Relaxed structures from a DFT study of Cu on Rh's site at the 1/2⟨110⟩ edge dislocation in Rh (Fm-3m)

They can include metastable forms and reference structures, such as a clean host or a free molecule. Learned potentials proposed many of the starting structures, and made any amorphous part.

The defect in the dipole's cell (CuRh743), relaxed in PBEsol with the first 502 atoms held:
744
Lattice="41.6992 0 0 0.0692 26.1953 2.3156 0 0 9.2623" pbc="T T T"
Rh 16.78 1.034 0.742
Rh 36.153 1.019 0.745
Rh 14 1.176 0.719
Rh 38.925 1.153 0.724
Rh 0.006 1.285 0.7
Rh 11.214 1.309 0.691
Rh 2.791 1.379 0.671
Rh 5.601 1.407 0.656
Rh 8.422 1.389 0.664
Rh 22.491 7.32 0.716
Rh 25.157 7.276 0.715
Rh 27.825 7.275 0.715
Rh 30.493 7.317 0.715
Rh 19.832 7.403 0.717
Rh 33.156 7.396 0.716
Rh 17.188 7.516 0.725
Rh 35.806 7.503 0.72
Rh 38.43 7.634 0.739
Rh 30.628 0.792 0.788
Rh 33.389 0.894 0.767
Rh 14.578 7.658 0.751
Rh 12.017 7.824 0.811
Rh 41.007 7.792 0.788
Rh 1.848 7.905 0.868
Rh 4.384 7.889 0.949
Rh 9.481 7.899 0.9
Rh 6.939 7.875 0.963
Rh 7.033 3.547 1.344
Rh 12.718 3.399 1.441
Rh 1.308 3.503 1.411
Rh 9.903 3.521 1.391
Rh 4.162 3.551 1.354
Rh 23.738 2.932 1.529
Rh 26.478 2.904 1.532
Rh 29.216 2.93 1.529
Rh 20.998 3.008 1.517
Rh 31.953 3.004 1.519
Rh 18.252 3.119 1.499
Rh 34.696 3.109 1.502
Rh 37.447 3.234 1.481
Rh 15.493 3.253 1.474
Rh 40.213 3.371 1.452
Rh 31.776 9.541 1.483
Rh 34.407 9.638 1.492
Rh 15.987 9.783 1.515
Rh 37.022 9.764 1.509
Rh 13.395 9.936 1.548
Rh 39.62 9.91 1.537
Rh 36.844 16.389 1.54
Rh 0.509 10.043 1.577
Rh 3.093 10.103 1.615
Rh 5.663 10.103 1.632
Rh 8.229 10.099 1.623
Rh 10.809 10.058 1.59
Rh 39.457 16.518 1.558
Rh 0.388 16.619 1.567
Rh 10.941 16.633 1.568
Rh 3.026 16.684 1.574
Rh 5.665 16.708 1.577
Rh 8.304 16.691 1.575
Rh 5.607 5.671 1.94
Rh 2.731 5.662 2.002
Rh 8.459 5.662 1.965
Rh 11.401 5.601 2.108
Rh 16.992 5.339 2.244
Rh 35.967 5.327 2.25
Rh 14.24 5.472 2.208
Rh 38.702 5.452 2.223
Rh 41.498 5.583 2.156
Rh 7.062 25.436 2.25
Rh 22.426 5.138 2.272
Rh 25.132 5.09 2.277
Rh 27.836 5.09 2.277
Rh 30.541 5.136 2.273
Rh 19.714 5.225 2.262
Rh 33.25 5.219 2.264
Rh 33.052 11.78 2.257
Rh 35.662 11.901 2.276
Rh 38.263 12.043 2.299
Rh 14.754 12.065 2.305
Rh 12.157 12.201 2.336
Rh 40.862 12.181 2.328
Rh 35.438 18.519 2.309
Rh 38.056 18.652 2.33
Rh 1.667 18.846 2.336
Rh 12.33 18.779 2.334
Rh 40.704 18.763 2.335
Rh 4.334 18.893 2.336
Rh 7.002 18.897 2.336
Rh 9.669 18.858 2.336
Rh 34.92 25 2.33
Rh 37.693 25.135 2.309
Rh 15.367 25.154 2.306
Rh 12.598 25.284 2.283
Rh 40.458 25.262 2.287
Rh 1.52 25.368 2.266
Rh 4.286 25.429 2.251
Rh 9.834 25.385 2.261
Rh 1.765 12.274 2.36
Rh 4.365 12.309 2.383
Rh 6.959 12.308 2.386
Rh 9.555 12.281 2.368
Rh 15.391 1.105 3.046
Rh 37.538 1.086 3.05
Rh 12.607 1.247 3.021
Rh 40.314 1.221 3.028
Rh 1.398 1.339 3
Rh 4.191 1.401 2.976
Rh 7.014 1.404 2.972
Rh 9.82 1.358 2.991
Rh 23.824 7.293 3.031
Rh 26.491 7.27 3.03
Rh 29.16 7.291 3.031
Rh 21.16 7.357 3.032
Rh 31.826 7.352 3.031
Rh 34.484 7.447 3.033
Rh 18.507 7.456 3.035
Rh 15.878 7.583 3.05
Rh 37.122 7.566 3.042
Rh 34.305 14.039 3.05
Rh 32.009 0.839 3.093
Rh 34.77 0.955 3.071
Rh 13.291 7.742 3.093
Rh 39.725 7.71 3.074
Rh 0.58 7.864 3.14
Rh 36.904 14.182 3.078
Rh 13.514 14.338 3.102
Rh 39.507 14.319 3.099
Rh 0.423 14.427 3.116
Rh 10.9 14.44 3.12
Rh 3.044 14.491 3.131
Rh 5.663 14.512 3.139
Rh 8.281 14.496 3.134
Rh 36.52 20.767 3.131
Rh 39.245 20.887 3.111
Rh 0.26 20.987 3.099
Rh 11.084 21.003 3.098
Rh 2.967 21.057 3.092
Rh 5.671 21.086 3.089
Rh 8.376 21.067 3.091
Rh 3.115 7.908 3.229
Rh 10.748 7.88 3.169
Rh 5.66 7.875 3.282
Rh 8.213 7.888 3.255
Rh 2.727 3.541 3.696
Rh 5.598 3.55 3.658
Rh 8.47 3.543 3.677
Rh 11.318 3.47 3.736
Rh 25.108 2.911 3.847
Rh 27.847 2.91 3.847
Rh 22.369 2.965 3.84
Rh 30.584 2.962 3.841
Rh 19.627 3.06 3.824
Rh 33.324 3.054 3.827
Rh 16.875 3.184 3.803
Rh 36.07 3.17 3.808
Rh 14.108 3.325 3.774
Rh 38.828 3.302 3.783
Rh 41.604 3.441 3.75
Rh 30.457 9.506 3.795
Rh 33.093 9.586 3.803
Rh 17.29 9.713 3.82
Rh 35.717 9.698 3.815
Rh 38.323 9.835 3.837
Rh 14.689 9.859 3.846
Rh 35.545 16.317 3.842
Rh 1.567 23.199 3.843
Rh 9.782 23.215 3.841
Rh 4.304 23.256 3.836
Rh 7.043 23.263 3.835
Rh 12.102 10.006 3.884
Rh 40.914 9.983 3.872
Rh 1.802 10.084 3.913
Rh 4.38 10.106 3.942
Rh 6.945 10.101 3.946
Rh 9.517 10.087 3.924
Rh 38.149 16.457 3.866
Rh 12.256 16.589 3.879
Rh 40.77 16.573 3.879
Rh 1.706 16.656 3.886
Rh 4.346 16.701 3.892
Rh 6.985 16.704 3.892
Rh 9.623 16.667 3.887
Rh 35.018 22.852 3.903
Rh 37.778 22.985 3.877
Rh 12.524 23.124 3.856
Rh 40.526 23.104 3.858
Rh 9.921 5.642 4.338
Rh 4.181 5.672 4.271
Rh 7.027 5.668 4.258
Rh 1.252 5.631 4.398
Rh 15.623 5.404 4.545
Rh 12.839 5.542 4.488
Rh 40.089 5.519 4.515
Rh 23.779 5.109 4.591
Rh 26.484 5.084 4.593
Rh 29.188 5.107 4.591
Rh 21.071 5.178 4.583
Rh 31.895 5.173 4.585
Rh 18.355 5.279 4.57
Rh 34.607 5.27 4.573
Rh 37.33 5.388 4.554
Rh 34.359 11.836 4.581
Rh 36.964 11.971 4.602
Rh 13.456 12.138 4.636
Rh 39.562 12.115 4.629
Rh 36.742 18.589 4.638
Rh 39.378 18.711 4.65
Rh 36.308 25.068 4.635
Rh 13.981 25.221 4.61
Rh 39.076 25.2 4.614
Rh 0.14 25.319 4.592
Rh 11.216 25.34 4.587
Rh 2.901 25.405 4.573
Rh 5.673 25.44 4.565
Rh 8.449 25.417 4.569
Rh 0.464 12.235 4.659
Rh 10.856 12.248 4.668
Rh 3.066 12.298 4.689
Rh 5.662 12.311 4.703
Rh 8.256 12.3 4.695
Rh 0.334 18.808 4.651
Rh 11.001 18.823 4.651
Rh 3 18.874 4.652
Rh 5.669 18.9 4.652
Rh 8.336 18.883 4.652
Rh 33.53 24.933 4.658
Rh 0.006 1.285 5.331
Rh 11.214 1.309 5.322
Rh 2.791 1.379 5.302
Rh 5.601 1.407 5.287
Rh 8.422 1.389 5.295
Rh 22.491 7.32 5.347
Rh 25.157 7.276 5.346
Rh 27.825 7.275 5.346
Rh 30.493 7.317 5.347
Rh 19.832 7.403 5.348
Rh 33.156 7.396 5.347
Rh 30.628 0.792 5.419
Rh 33.389 0.894 5.398
Rh 16.78 1.034 5.373
Rh 36.153 1.019 5.376
Rh 14 1.176 5.35
Rh 38.925 1.153 5.355
Rh 17.188 7.516 5.356
Rh 35.806 7.503 5.351
Rh 38.43 7.634 5.37
Rh 14.578 7.658 5.382
Rh 12.017 7.824 5.443
Rh 41.007 7.792 5.419
Rh 35.604 14.11 5.38
Rh 38.204 14.253 5.405
Rh 12.208 14.394 5.427
Rh 40.813 14.378 5.423
Rh 1.733 14.465 5.44
Rh 9.59 14.474 5.443
Rh 37.885 20.829 5.435
Rh 40.603 20.94 5.42
Rh 1.614 21.026 5.41
Rh 9.729 21.04 5.409
Rh 12.44 20.958 5.419
Rh 4.32 21.077 5.406
Rh 7.023 21.083 5.405
Rh 1.848 7.905 5.5
Rh 9.481 7.899 5.531
Rh 4.354 14.506 5.452
Rh 6.972 14.509 5.454
Rh 35.145 20.702 5.464
Rh 4.384 7.889 5.58
Rh 6.939 7.875 5.594
Rh 1.308 3.503 6.042
Rh 7.033 3.547 5.975
Rh 9.903 3.521 6.022
Rh 4.162 3.551 5.985
Rh 20.998 3.008 6.148
Rh 18.252 3.119 6.13
Rh 34.696 3.109 6.133
Rh 37.447 3.234 6.112
Rh 15.493 3.252 6.105
Rh 12.718 3.399 6.072
Rh 40.213 3.371 6.083
Rh 31.776 9.541 6.114
Rh 34.407 9.638 6.123
Rh 15.987 9.783 6.147
Rh 37.022 9.764 6.14
Rh 5.673 23.266 6.15
Rh 23.738 2.932 6.16
Rh 26.478 2.904 6.163
Rh 29.216 2.93 6.161
Rh 31.953 3.004 6.15
Rh 13.395 9.936 6.179
Rh 39.62 9.91 6.169
Rh 0.509 10.043 6.208
Rh 3.093 10.103 6.246
Rh 10.809 10.058 6.221
Rh 36.844 16.389 6.171
Rh 39.457 16.518 6.189
Rh 0.388 16.619 6.198
Rh 10.941 16.633 6.199
Rh 3.026 16.684 6.205
Rh 5.665 16.708 6.208
Rh 8.304 16.691 6.206
Rh 36.4 22.92 6.205
Rh 39.153 23.047 6.183
Rh 13.897 23.066 6.181
Rh 0.198 23.155 6.166
Rh 2.935 23.233 6.154
Rh 8.413 23.245 6.153
Rh 11.152 23.174 6.163
Rh 5.663 10.103 6.263
Rh 8.229 10.099 6.254
Rh 2.731 5.662 6.633
Rh 5.607 5.671 6.571
Rh 8.459 5.662 6.597
Rh 11.401 5.601 6.739
Rh 14.24 5.472 6.839
Rh 41.498 5.583 6.787
Rh 22.426 5.138 6.903
Rh 25.132 5.09 6.908
Rh 27.836 5.09 6.908
Rh 30.541 5.136 6.904
Rh 19.714 5.225 6.893
Rh 33.25 5.219 6.895
Rh 16.992 5.339 6.875
Rh 35.967 5.327 6.881
Rh 38.702 5.452 6.854
Rh 33.052 11.78 6.888
Rh 35.662 11.901 6.907
Rh 38.263 12.043 6.93
Rh 14.754 12.065 6.936
Rh 35.438 18.519 6.94
Rh 37.693 25.135 6.94
Rh 15.367 25.154 6.937
Rh 12.598 25.284 6.914
Rh 40.458 25.262 6.919
Rh 1.52 25.368 6.897
Rh 4.286 25.429 6.883
Rh 7.062 25.436 6.881
Rh 9.834 25.385 6.892
Rh 12.157 12.201 6.967
Rh 40.862 12.181 6.959
Rh 1.765 12.274 6.991
Rh 4.365 12.309 7.014
Rh 6.959 12.308 7.017
Rh 9.555 12.281 6.999
Rh 38.056 18.652 6.961
Rh 1.667 18.846 6.967
Rh 12.33 18.779 6.965
Rh 40.704 18.763 6.967
Rh 4.334 18.893 6.967
Rh 7.002 18.897 6.967
Rh 9.669 18.858 6.967
Rh 34.92 25 6.961
Rh 1.398 1.339 7.631
Rh 4.191 1.401 7.607
Rh 7.014 1.404 7.603
Rh 9.82 1.358 7.622
Rh 32.009 0.839 7.724
Rh 34.77 0.955 7.702
Rh 15.391 1.105 7.677
Rh 37.538 1.086 7.681
Rh 12.607 1.247 7.652
Rh 40.314 1.221 7.659
Rh 23.824 7.293 7.662
Rh 26.491 7.27 7.661
Rh 29.16 7.291 7.662
Rh 21.16 7.357 7.663
Rh 31.826 7.352 7.662
Rh 34.484 7.447 7.663
Rh 18.507 7.456 7.666
Rh 15.878 7.583 7.681
Rh 37.122 7.566 7.673
Rh 13.291 7.742 7.723
Rh 39.725 7.71 7.705
Rh 34.305 14.039 7.682
Rh 36.904 14.182 7.709
Rh 13.514 14.338 7.733
Rh 39.507 14.319 7.73
Rh 0.423 14.427 7.747
Rh 39.245 20.887 7.742
Rh 0.26 20.987 7.73
Rh 11.084 21.003 7.729
Rh 2.967 21.057 7.723
Rh 5.671 21.086 7.721
Rh 8.376 21.067 7.722
Rh 0.58 7.864 7.771
Rh 10.748 7.88 7.8
Rh 10.9 14.44 7.751
Rh 3.044 14.491 7.762
Rh 5.663 14.512 7.77
Rh 8.281 14.496 7.765
Rh 36.52 20.767 7.763
Rh 3.115 7.909 7.86
Rh 5.66 7.875 7.913
Rh 8.213 7.888 7.885
Rh 2.727 3.541 8.327
Rh 5.598 3.55 8.288
Rh 8.47 3.543 8.308
Rh 16.874 3.183 8.434
Rh 36.07 3.17 8.439
Rh 14.108 3.325 8.405
Rh 38.828 3.302 8.414
Rh 41.604 3.441 8.381
Rh 11.318 3.469 8.366
Rh 30.457 9.506 8.426
Rh 33.093 9.586 8.434
Rh 35.717 9.698 8.446
Rh 25.108 2.911 8.478
Rh 27.847 2.91 8.478
Rh 22.369 2.965 8.471
Rh 30.584 2.962 8.472
Rh 19.627 3.06 8.455
Rh 33.324 3.054 8.457
Rh 17.29 9.713 8.451
Rh 38.323 9.835 8.468
Rh 14.689 9.859 8.477
Rh 12.102 10.006 8.515
Rh 40.914 9.983 8.503
Rh 1.802 10.084 8.544
Rh 35.545 16.317 8.473
Rh 38.149 16.457 8.497
Rh 12.256 16.589 8.51
Rh 40.77 16.573 8.51
Rh 1.706 16.656 8.517
Rh 4.346 16.701 8.523
Rh 6.985 16.704 8.523
Rh 9.623 16.667 8.518
Rh 35.018 22.852 8.534
Rh 37.778 22.985 8.508
Rh 12.524 23.124 8.487
Rh 40.526 23.104 8.489
Rh 1.567 23.199 8.474
Rh 9.782 23.215 8.472
Rh 4.304 23.256 8.467
Rh 7.043 23.263 8.466
Rh 4.38 10.106 8.573
Rh 6.945 10.101 8.577
Rh 9.517 10.087 8.555
Rh 4.181 5.672 8.902
Rh 7.027 5.668 8.889
Rh 1.251 5.631 9.029
Rh 9.921 5.642 8.969
Rh 12.839 5.542 9.119
Rh 40.089 5.519 9.145
Rh 23.779 5.109 9.221
Rh 26.484 5.084 9.224
Rh 29.188 5.107 9.222
Rh 21.071 5.178 9.214
Rh 31.895 5.173 9.216
Rh 18.355 5.279 9.201
Rh 34.607 5.27 9.204
Rh 15.623 5.404 9.176
Rh 37.33 5.388 9.185
Rh 34.359 11.836 9.212
Rh 36.964 11.971 9.233
Rh 13.981 25.221 9.241
Rh 39.076 25.2 9.245
Rh 0.14 25.319 9.223
Rh 11.216 25.34 9.218
Rh 2.901 25.405 9.204
Rh 5.673 25.44 9.196
Rh 8.449 25.417 9.2
Rh 13.456 12.138 9.266
Rh 39.562 12.115 9.259
Rh 0.464 12.235 9.29
Rh 10.856 12.248 9.299
Rh 3.066 12.298 9.32
Rh 5.662 12.311 9.334
Rh 8.256 12.3 9.326
Rh 36.742 18.589 9.269
Rh 39.378 18.711 9.28
Rh 0.334 18.808 9.282
Rh 11.001 18.823 9.282
Rh 3 18.874 9.282
Rh 5.669 18.9 9.283
Rh 8.336 18.883 9.282
Rh 33.53 24.933 9.288
Rh 36.308 25.068 9.266
Rh 35.604 14.11 10.011
Rh 38.204 14.253 10.035
Rh 1.614 21.026 10.041
Rh 9.729 21.04 10.04
Rh 12.44 20.958 10.05
Rh 4.32 21.078 10.036
Rh 7.023 21.083 10.036
Rh 12.208 14.394 10.057
Rh 40.813 14.378 10.054
Rh 1.733 14.465 10.071
Rh 4.354 14.506 10.083
Rh 6.972 14.509 10.085
Rh 9.59 14.474 10.074
Rh 35.145 20.702 10.095
Rh 37.885 20.829 10.066
Rh 40.603 20.94 10.051
Rh 36.4 22.92 10.836
Rh 39.153 23.047 10.813
Rh 13.897 23.066 10.812
Rh 0.198 23.155 10.796
Rh 2.935 23.233 10.785
Rh 8.413 23.245 10.784
Rh 11.152 23.174 10.794
Rh 5.673 23.266 10.781
Rh 25.083 0.736 0.799
Rh 27.857 0.732 0.798
Rh 22.314 0.795 0.786
Rh 19.55 0.901 0.764
Rh 23.941 16.063 1.439
Rh 29.074 16.068 1.431
Rh 21.223 9.546 1.486
Rh 23.86 9.482 1.477
Rh 26.499 9.461 1.474
Rh 29.138 9.481 1.477
Rh 18.596 9.649 1.496
Rh 21.369 16.123 1.472
Rh 31.659 16.116 1.468
Rh 34.247 16.244 1.508
Rh 18.783 16.259 1.514
Rh 16.186 16.408 1.543
Rh 13.572 16.536 1.558
Rh 25.222 18.293 2.07
Rh 27.78 18.287 2.092
Rh 22.575 11.699 2.244
Rh 25.196 11.66 2.23
Rh 27.813 11.661 2.229
Rh 30.433 11.699 2.241
Rh 22.698 18.241 2.199
Rh 30.324 18.262 2.169
Rh 19.958 11.789 2.26
Rh 17.352 11.918 2.28
Rh 20.175 18.371 2.267
Rh 32.863 18.36 2.253
Rh 17.602 18.535 2.315
Rh 14.981 18.67 2.33
Rh 18.144 25.014 2.328
Rh 23.719 24.784 2.38
Rh 26.529 24.754 2.389
Rh 29.35 24.782 2.38
Rh 20.932 24.875 2.351
Rh 32.138 24.871 2.354
Rh 21.313 13.929 3.024
Rh 23.914 13.866 2.995
Rh 26.508 13.857 2.98
Rh 29.102 13.869 2.99
Rh 31.705 13.925 3.019
Rh 26.471 0.728 3.115
Rh 20.932 0.844 3.091
Rh 23.697 0.759 3.11
Rh 29.244 0.756 3.11
Rh 18.166 0.966 3.068
Rh 18.715 14.053 3.055
Rh 16.119 14.202 3.082
Rh 16.524 20.785 3.131
Rh 13.798 20.905 3.11
Rh 19.293 20.648 3.174
Rh 33.753 20.635 3.174
Rh 22.187 20.531 3.302
Rh 30.871 20.53 3.302
Rh 25.083 20.495 3.402
Rh 27.953 20.5 3.407
Rh 25.23 16.065 3.741
Rh 27.792 16.064 3.737
Rh 22.541 9.509 3.797
Rh 25.179 9.467 3.791
Rh 27.818 9.466 3.791
Rh 19.908 9.594 3.806
Rh 22.657 16.077 3.775
Rh 30.367 16.08 3.764
Rh 20.074 16.182 3.812
Rh 32.954 16.172 3.805
Rh 17.486 16.335 3.847
Rh 14.88 16.475 3.868
Rh 20.82 22.719 3.935
Rh 32.238 22.713 3.935
Rh 18.036 22.867 3.901
Rh 15.273 23.004 3.876
Rh 23.653 22.625 3.992
Rh 26.523 22.612 4.015
Rh 29.406 22.623 3.989
Rh 23.97 18.261 4.446
Rh 26.51 18.3 4.387
Rh 29.061 18.267 4.436
Rh 23.886 11.68 4.549
Rh 26.505 11.656 4.543
Rh 21.445 18.301 4.547
Rh 31.595 18.293 4.53
Rh 21.266 11.739 4.567
Rh 29.122 11.675 4.55
Rh 31.743 11.734 4.565
Rh 18.654 11.85 4.586
Rh 16.053 11.991 4.608
Rh 34.144 18.441 4.601
Rh 18.893 18.455 4.61
Rh 16.296 18.606 4.64
Rh 13.659 18.728 4.649
Rh 16.754 25.085 4.632
Rh 22.322 24.823 4.682
Rh 25.123 24.763 4.706
Rh 27.944 24.761 4.702
Rh 30.746 24.819 4.683
Rh 19.537 24.943 4.654
Rh 22.614 13.892 5.325
Rh 25.213 13.859 5.3
Rh 27.805 13.862 5.297
Rh 30.403 13.89 5.319
Rh 25.083 0.737 5.43
Rh 27.859 0.736 5.43
Rh 22.314 0.795 5.417
Rh 19.55 0.902 5.395
Rh 20.014 13.988 5.355
Rh 33.006 13.975 5.35
Rh 17.418 14.13 5.385
Rh 14.819 14.274 5.408
Rh 15.159 20.848 5.435
Rh 20.707 20.585 5.538
Rh 32.337 20.574 5.538
Rh 17.901 20.719 5.464
Rh 23.662 20.502 5.693
Rh 26.525 20.501 5.731
Rh 29.39 20.504 5.693
Rh 21.223 9.547 6.117
Rh 23.86 9.483 6.109
Rh 26.499 9.462 6.105
Rh 29.138 9.482 6.108
Rh 18.597 9.651 6.128
Rh 21.369 16.125 6.112
Rh 23.947 16.068 6.071
Rh 26.511 16.068 6.055
Rh 29.077 16.068 6.064
Rh 31.66 16.116 6.099
Rh 34.248 16.243 6.14
Rh 18.785 16.261 6.149
Rh 16.187 16.409 6.175
Rh 13.572 16.536 6.19
Rh 19.424 22.794 6.233
Rh 33.632 22.782 6.233
Rh 16.653 22.937 6.203
Rh 25.093 22.617 6.331
Rh 27.967 22.618 6.326
Rh 22.229 22.657 6.276
Rh 30.831 22.654 6.275
Rh 25.241 18.292 6.714
Rh 27.786 18.291 6.718
Rh 22.728 18.262 6.825
Rh 30.327 18.263 6.799
Rh 22.576 11.698 6.874
Rh 25.195 11.66 6.861
Rh 27.81 11.668 6.862
Rh 30.432 11.699 6.872
Rh 19.961 11.796 6.894
Rh 17.353 11.919 6.912
Rh 20.189 18.377 6.897
Rh 32.865 18.36 6.885
Rh 17.606 18.536 6.942
Rh 14.984 18.67 6.963
Rh 23.717 24.785 7.011
Rh 26.534 24.761 7.023
Rh 29.35 24.782 7.011
Rh 20.93 24.877 6.984
Rh 32.138 24.871 6.985
Rh 18.144 25.014 6.959
Rh 23.914 13.869 7.625
Rh 26.507 13.86 7.613
Rh 29.103 13.872 7.622
Rh 31.704 13.926 7.65
Rh 26.47 0.727 7.747
Rh 20.933 0.844 7.722
Rh 23.697 0.759 7.741
Rh 29.244 0.756 7.741
Rh 18.166 0.966 7.699
Rh 21.314 13.93 7.655
Rh 18.716 14.057 7.687
Rh 16.119 14.203 7.713
Rh 13.798 20.905 7.741
Rh 19.293 20.649 7.807
Rh 33.753 20.635 7.806
Rh 16.525 20.785 7.763
Rh 22.175 20.53 7.928
Rh 30.87 20.531 7.933
Rh 25.096 20.497 8.046
Rh 27.937 20.498 8.043
Rh 22.541 9.508 8.428
Rh 25.179 9.467 8.422
Rh 27.818 9.467 8.421
Rh 19.908 9.594 8.436
Rh 22.662 16.069 8.405
Rh 25.22 16.066 8.371
Rh 27.788 16.071 8.368
Rh 30.366 16.081 8.395
Rh 20.082 16.192 8.444
Rh 32.952 16.174 8.437
Rh 17.489 16.336 8.478
Rh 14.883 16.477 8.499
Rh 18.037 22.867 8.533
Rh 15.273 23.004 8.507
Rh 23.649 22.615 8.622
Rh 29.403 22.622 8.62
Rh 20.821 22.722 8.568
Rh 32.238 22.713 8.566
Rh 26.531 22.621 8.651
Rh 26.487 18.295 9.028
Cu 23.982 18.262 9.069
Rh 29.047 18.269 9.067
Rh 21.266 11.737 9.199
Rh 23.885 11.677 9.182
Rh 26.504 11.656 9.175
Rh 29.122 11.675 9.182
Rh 31.743 11.734 9.196
Rh 18.653 11.849 9.217
Rh 16.053 11.991 9.239
Rh 21.487 18.307 9.181
Rh 31.585 18.294 9.16
Rh 34.143 18.442 9.232
Rh 18.914 18.459 9.238
Rh 16.31 18.607 9.271
Rh 13.661 18.728 9.28
Rh 22.323 24.823 9.314
Rh 25.118 24.763 9.333
Rh 27.945 24.763 9.335
Rh 30.745 24.819 9.314
Rh 19.536 24.944 9.287
Rh 16.754 25.085 9.263
Rh 25.211 13.859 9.931
Rh 27.803 13.861 9.929
Rh 22.614 13.89 9.955
Rh 30.402 13.891 9.95
Rh 20.014 13.986 9.986
Rh 33.005 13.976 9.981
Rh 17.418 14.129 10.016
Rh 14.819 14.274 10.039
Rh 17.903 20.718 10.096
Rh 15.16 20.846 10.065
Rh 20.71 20.583 10.172
Rh 32.336 20.573 10.169
Rh 23.627 20.473 10.291
Rh 29.394 20.505 10.321
Rh 26.519 20.496 10.366
Rh 26.502 16.069 10.679
Rh 16.653 22.937 10.834
Rh 22.235 22.653 10.91
Rh 30.831 22.655 10.905
Rh 19.424 22.793 10.864
Rh 33.632 22.782 10.864
Rh 25.076 22.609 10.952
Rh 27.968 22.615 10.959
